Relaxed structures: Fd-3m C(110) on Fm-3m K2SnCl6(110)

8 cells of C(110) on 1 of K2SnCl6(110), with [001] along [1-10]; the film is strained by −1.8% and −1.8% in the plane and +0.3% along its normal. The learned potential PET-MAD placed the film on the substrate, for up to three pairs of terminations. DFT then relaxed up to 6 Å on each side of the interface, with the rest of the substrate held and the rest of the film rigid, and the same atoms of each slab alone.

The interface (C176Cl36H16K12Sn6), relaxed in r2SCAN+rVV10:
246
Lattice="6.9867 0 0 0 9.8807 0 0 0 50.4" pbc="T T F"
Cl 1.7 4.948 6.909
Cl 5.284 4.937 6.911
Sn 3.49 4.939 8.516
Cl 3.482 2.498 8.609
Cl 3.497 7.381 8.612
K 6.981 2.726 8.826
K 6.982 7.162 8.834
Cl 5.283 0.008 10.336
Cl 1.807 4.944 10.341
Cl 5.17 4.937 10.344
Cl 1.699 9.877 10.333
Sn 0 0.001 12.089
Cl 0.005 2.441 12.111
K 3.491 2.496 12.075
K 3.49 7.383 12.075
Cl 6.979 7.443 12.109
Cl 1.723 0 13.806
Cl 5.264 0 13.806
Cl 1.77 4.94 13.854
Cl 5.216 4.94 13.854
K 0 2.47 15.577
Cl 3.493 2.504 15.577
Sn 3.493 4.94 15.577
K 0 7.41 15.577
Cl 3.493 7.377 15.577
Cl 1.723 0 17.347
Cl 5.264 0 17.347
Cl 1.77 4.94 17.3
Cl 5.216 4.94 17.3
Sn 0 0 19.07
Cl 0 2.437 19.07
K 3.493 2.47 19.07
Cl 0 7.444 19.07
K 3.493 7.41 19.07
Cl 1.723 0 20.793
Cl 5.264 0 20.793
Cl 1.77 4.94 20.841
Cl 5.216 4.94 20.841
Cl 3.453 2.505 22.53
K 6.964 2.461 22.546
Cl 3.494 7.374 22.536
K 6.963 7.418 22.548
Sn 3.485 4.941 22.564
Cl 5.232 0.024 24.173
Cl 1.631 9.848 24.224
Cl 5.176 4.913 24.31
Cl 1.77 4.961 24.31
K 3.383 2.243 25.795
K 3.412 7.62 25.841
Sn 6.882 -0.001 25.988
Cl 6.941 2.441 25.951
Cl 6.85 7.437 25.958
Cl 5.012 0.034 27.534
Cl 1.678 9.852 27.613
C 2.895 0.034 30.242
C 6.386 0.033 30.24
C 0.082 1.269 30.22
C 3.578 1.271 30.221
C 2.886 2.502 30.212
C 6.379 2.501 30.211
C 0.081 3.737 30.213
C 3.575 3.739 30.211
C 2.887 4.976 30.215
C 6.38 4.974 30.213
C 0.082 6.209 30.212
C 3.577 6.211 30.209
C 2.886 7.446 30.21
C 6.38 7.445 30.21
C 0.083 8.677 30.222
C 3.579 8.678 30.222
C 1.888 0.033 31.301
C 5.383 0.034 31.301
C 1.079 1.269 31.3
C 4.574 1.268 31.301
C 1.889 2.504 31.299
C 5.384 2.503 31.298
C 1.077 3.74 31.297
C 4.573 3.738 31.297
C 1.89 4.974 31.298
C 5.383 4.974 31.297
C 1.077 6.209 31.296
C 4.571 6.209 31.296
C 1.89 7.443 31.298
C 5.385 7.442 31.297
C 1.079 8.678 31.3
C 4.576 8.678 31.301
C 2.798 0.033 32.594
C 6.289 0.034 32.594
C 0.172 1.269 32.592
C 3.666 1.269 32.59
C 2.796 2.505 32.589
C 6.288 2.505 32.59
C 0.172 3.739 32.59
C 3.667 3.739 32.588
C 2.796 4.974 32.591
C 6.288 4.974 32.59
C 0.172 6.209 32.59
C 3.666 6.209 32.589
C 2.795 7.444 32.589
C 6.288 7.444 32.589
C 0.171 8.679 32.592
C 3.666 8.678 32.59
C 1.921 0.034 33.848
C 5.414 0.034 33.848
C 1.046 1.269 33.848
C 4.54 1.269 33.848
C 1.921 2.504 33.848
C 5.414 2.504 33.848
C 1.046 3.739 33.848
C 4.54 3.739 33.848
C 1.921 4.974 33.848
C 5.414 4.974 33.848
C 1.046 6.209 33.848
C 4.54 6.209 33.848
C 1.921 7.444 33.848
C 5.414 7.444 33.848
C 1.046 8.679 33.848
C 4.54 8.679 33.848
C 2.793 0.034 35.11
C 6.286 0.034 35.11
C 0.174 1.269 35.11
C 3.668 1.269 35.11
C 2.793 2.504 35.11
C 6.286 2.504 35.11
C 0.174 3.739 35.11
C 3.668 3.739 35.11
C 2.793 4.974 35.11
C 6.286 4.974 35.11
C 0.174 6.209 35.11
C 3.668 6.209 35.11
C 2.793 7.444 35.11
C 6.286 7.444 35.11
C 0.174 8.679 35.11
C 3.668 8.679 35.11
C 1.921 0.034 36.373
C 5.414 0.034 36.373
C 1.046 1.269 36.373
C 4.54 1.269 36.373
C 1.921 2.504 36.373
C 5.414 2.504 36.373
C 1.046 3.739 36.373
C 4.54 3.739 36.373
C 1.921 4.974 36.373
C 5.414 4.974 36.373
C 1.046 6.209 36.373
C 4.54 6.209 36.373
C 1.921 7.444 36.373
C 5.414 7.444 36.373
C 1.046 8.679 36.373
C 4.54 8.679 36.373
C 2.793 0.034 37.635
C 6.286 0.034 37.635
C 0.174 1.269 37.635
C 3.668 1.269 37.635
C 2.793 2.504 37.635
C 6.286 2.504 37.635
C 0.174 3.739 37.635
C 3.668 3.739 37.635
C 2.793 4.974 37.635
C 6.286 4.974 37.635
C 0.174 6.209 37.635
C 3.668 6.209 37.635
C 2.793 7.444 37.635
C 6.286 7.444 37.635
C 0.174 8.679 37.635
C 3.668 8.679 37.635
C 1.921 0.034 38.898
C 5.414 0.034 38.898
C 1.046 1.269 38.898
C 4.54 1.269 38.898
C 1.921 2.504 38.898
C 5.414 2.504 38.898
C 1.046 3.739 38.898
C 4.54 3.739 38.898
C 1.921 4.974 38.898
C 5.414 4.974 38.898
C 1.046 6.209 38.898
C 4.54 6.209 38.898
C 1.921 7.444 38.898
C 5.414 7.444 38.898
C 1.046 8.679 38.898
C 4.54 8.679 38.898
C 2.793 0.033 40.155
C 6.286 0.033 40.155
C 0.175 1.268 40.155
C 3.668 1.268 40.155
C 2.793 2.503 40.155
C 6.286 2.503 40.155
C 0.175 3.739 40.155
C 3.668 3.739 40.155
C 2.793 4.974 40.155
C 6.286 4.974 40.155
C 0.175 6.209 40.155
C 3.668 6.209 40.155
C 2.793 7.444 40.155
C 6.286 7.444 40.155
C 0.175 8.679 40.155
C 3.668 8.679 40.155
C 1.92 0.033 41.414
C 5.414 0.033 41.414
C 1.049 1.268 41.413
C 4.542 1.268 41.413
C 1.92 2.503 41.414
C 5.414 2.503 41.414
C 1.049 3.738 41.413
C 4.542 3.738 41.413
C 1.92 4.973 41.414
C 5.414 4.973 41.414
C 1.049 6.208 41.413
C 4.542 6.208 41.413
C 1.92 7.444 41.414
C 5.414 7.444 41.414
C 1.049 8.679 41.413
C 4.542 8.679 41.413
C 2.808 0.033 42.65
C 6.301 0.033 42.65
C 0.163 1.268 42.65
C 3.656 1.268 42.65
C 2.808 2.503 42.65
C 6.301 2.503 42.65
C 0.163 3.738 42.65
C 3.656 3.738 42.65
C 2.808 4.974 42.65
C 6.301 4.974 42.65
C 0.163 6.208 42.65
C 3.656 6.208 42.65
C 2.808 7.444 42.65
C 6.301 7.444 42.65
C 0.163 8.679 42.65
C 3.656 8.679 42.65
H 2.205 0.036 43.558
H 5.698 0.036 43.558
H 0.771 1.265 43.554
H 4.265 1.265 43.554
H 2.205 2.506 43.558
H 5.698 2.506 43.558
H 0.771 3.735 43.554
H 4.265 3.735 43.554
H 2.205 4.976 43.558
H 5.698 4.976 43.558
H 0.771 6.205 43.554
H 4.265 6.205 43.554
H 2.205 7.446 43.558
H 5.698 7.446 43.558
H 0.771 8.675 43.554
H 4.265 8.675 43.554

The strained slab of Fd-3m C(110) alone (C176H16), relaxed in r2SCAN+rVV10:
192
Lattice="6.9867 0 0 0 9.8807 0 0 0 26.88" pbc="T T F"
C 2.845 0.024 6.773
C 6.337 0.024 6.775
C 0.039 1.259 6.772
C 3.532 1.26 6.776
C 2.844 2.495 6.776
C 6.338 2.494 6.772
C 0.039 3.728 6.772
C 3.533 3.73 6.776
C 2.842 4.964 6.776
C 6.337 4.963 6.771
C 0.036 6.199 6.771
C 3.531 6.199 6.775
C 2.844 7.434 6.775
C 6.338 7.435 6.772
C 0.038 8.67 6.773
C 3.531 8.669 6.774
C 1.848 0.023 7.854
C 5.34 0.023 7.857
C 1.036 1.258 7.852
C 4.53 1.258 7.856
C 1.846 2.494 7.857
C 5.34 2.492 7.854
C 1.036 3.728 7.854
C 4.532 3.728 7.856
C 1.842 4.965 7.857
C 5.34 4.965 7.853
C 1.033 6.2 7.853
C 4.528 6.199 7.856
C 1.845 7.434 7.855
C 5.341 7.434 7.854
C 1.036 8.669 7.855
C 4.531 8.669 7.853
C 2.753 0.025 9.148
C 6.247 0.03 9.147
C 0.131 1.266 9.145
C 3.622 1.261 9.146
C 2.754 2.497 9.147
C 6.245 2.499 9.147
C 0.13 3.733 9.145
C 3.623 3.734 9.145
C 2.752 4.968 9.147
C 6.245 4.968 9.146
C 0.129 6.202 9.146
C 3.62 6.205 9.148
C 2.751 7.441 9.146
C 6.245 7.437 9.147
C 0.128 8.673 9.147
C 3.625 8.673 9.145
C 1.877 0.028 10.404
C 5.371 0.028 10.404
C 1.002 1.263 10.404
C 4.496 1.263 10.404
C 1.877 2.498 10.404
C 5.371 2.498 10.404
C 1.002 3.733 10.404
C 4.496 3.733 10.404
C 1.877 4.968 10.404
C 5.371 4.968 10.404
C 1.002 6.203 10.404
C 4.496 6.203 10.404
C 1.877 7.439 10.404
C 5.371 7.439 10.404
C 1.002 8.674 10.404
C 4.496 8.674 10.404
C 2.749 0.028 11.666
C 6.243 0.028 11.666
C 0.131 1.263 11.666
C 3.624 1.263 11.666
C 2.749 2.498 11.666
C 6.243 2.498 11.666
C 0.131 3.733 11.666
C 3.624 3.733 11.666
C 2.749 4.968 11.666
C 6.243 4.968 11.666
C 0.131 6.204 11.666
C 3.624 6.204 11.666
C 2.749 7.439 11.666
C 6.243 7.439 11.666
C 0.131 8.674 11.666
C 3.624 8.674 11.666
C 1.877 0.028 12.929
C 5.371 0.028 12.929
C 1.002 1.263 12.929
C 4.496 1.263 12.929
C 1.877 2.498 12.929
C 5.371 2.498 12.929
C 1.002 3.733 12.929
C 4.496 3.733 12.929
C 1.877 4.968 12.929
C 5.371 4.968 12.929
C 1.002 6.203 12.929
C 4.496 6.203 12.929
C 1.877 7.439 12.929
C 5.371 7.439 12.929
C 1.002 8.674 12.929
C 4.496 8.674 12.929
C 2.749 0.028 14.191
C 6.243 0.028 14.191
C 0.131 1.263 14.191
C 3.624 1.263 14.191
C 2.749 2.498 14.191
C 6.243 2.498 14.191
C 0.131 3.733 14.191
C 3.624 3.733 14.191
C 2.749 4.968 14.191
C 6.243 4.968 14.191
C 0.131 6.204 14.191
C 3.624 6.204 14.191
C 2.749 7.439 14.191
C 6.243 7.439 14.191
C 0.131 8.674 14.191
C 3.624 8.674 14.191
C 1.877 0.028 15.454
C 5.371 0.028 15.454
C 1.002 1.263 15.454
C 4.496 1.263 15.454
C 1.877 2.498 15.454
C 5.371 2.498 15.454
C 1.002 3.733 15.454
C 4.496 3.733 15.454
C 1.877 4.968 15.454
C 5.371 4.968 15.454
C 1.002 6.203 15.454
C 4.496 6.203 15.454
C 1.877 7.439 15.454
C 5.371 7.439 15.454
C 1.002 8.674 15.454
C 4.496 8.674 15.454
C 2.749 0.028 16.711
C 6.242 0.028 16.711
C 0.131 1.263 16.711
C 3.624 1.263 16.711
C 2.749 2.498 16.711
C 6.242 2.498 16.711
C 0.131 3.733 16.711
C 3.624 3.733 16.711
C 2.749 4.968 16.711
C 6.242 4.968 16.711
C 0.131 6.203 16.711
C 3.624 6.203 16.711
C 2.749 7.438 16.711
C 6.242 7.438 16.711
C 0.131 8.673 16.711
C 3.624 8.673 16.711
C 1.877 0.028 17.97
C 5.37 0.028 17.97
C 1.005 1.262 17.97
C 4.498 1.262 17.97
C 1.877 2.498 17.97
C 5.37 2.498 17.97
C 1.005 3.733 17.97
C 4.498 3.733 17.97
C 1.877 4.968 17.97
C 5.37 4.968 17.97
C 1.005 6.203 17.97
C 4.498 6.203 17.97
C 1.877 7.438 17.97
C 5.37 7.438 17.97
C 1.005 8.673 17.97
C 4.498 8.673 17.97
C 2.764 0.028 19.206
C 6.258 0.028 19.206
C 0.119 1.262 19.206
C 3.612 1.262 19.206
C 2.764 2.498 19.206
C 6.258 2.498 19.206
C 0.119 3.733 19.206
C 3.612 3.733 19.206
C 2.764 4.968 19.206
C 6.258 4.968 19.206
C 0.119 6.203 19.206
C 3.612 6.203 19.206
C 2.764 7.438 19.206
C 6.258 7.438 19.206
C 0.119 8.673 19.206
C 3.612 8.673 19.206
H 2.161 0.03 20.114
H 5.654 0.03 20.114
H 0.727 1.259 20.11
H 4.221 1.259 20.11
H 2.161 2.5 20.114
H 5.654 2.5 20.114
H 0.727 3.729 20.11
H 4.221 3.729 20.11
H 2.161 4.971 20.114
H 5.654 4.971 20.114
H 0.727 6.2 20.11
H 4.221 6.2 20.11
H 2.161 7.441 20.114
H 5.654 7.441 20.114
H 0.727 8.67 20.11
H 4.221 8.67 20.11
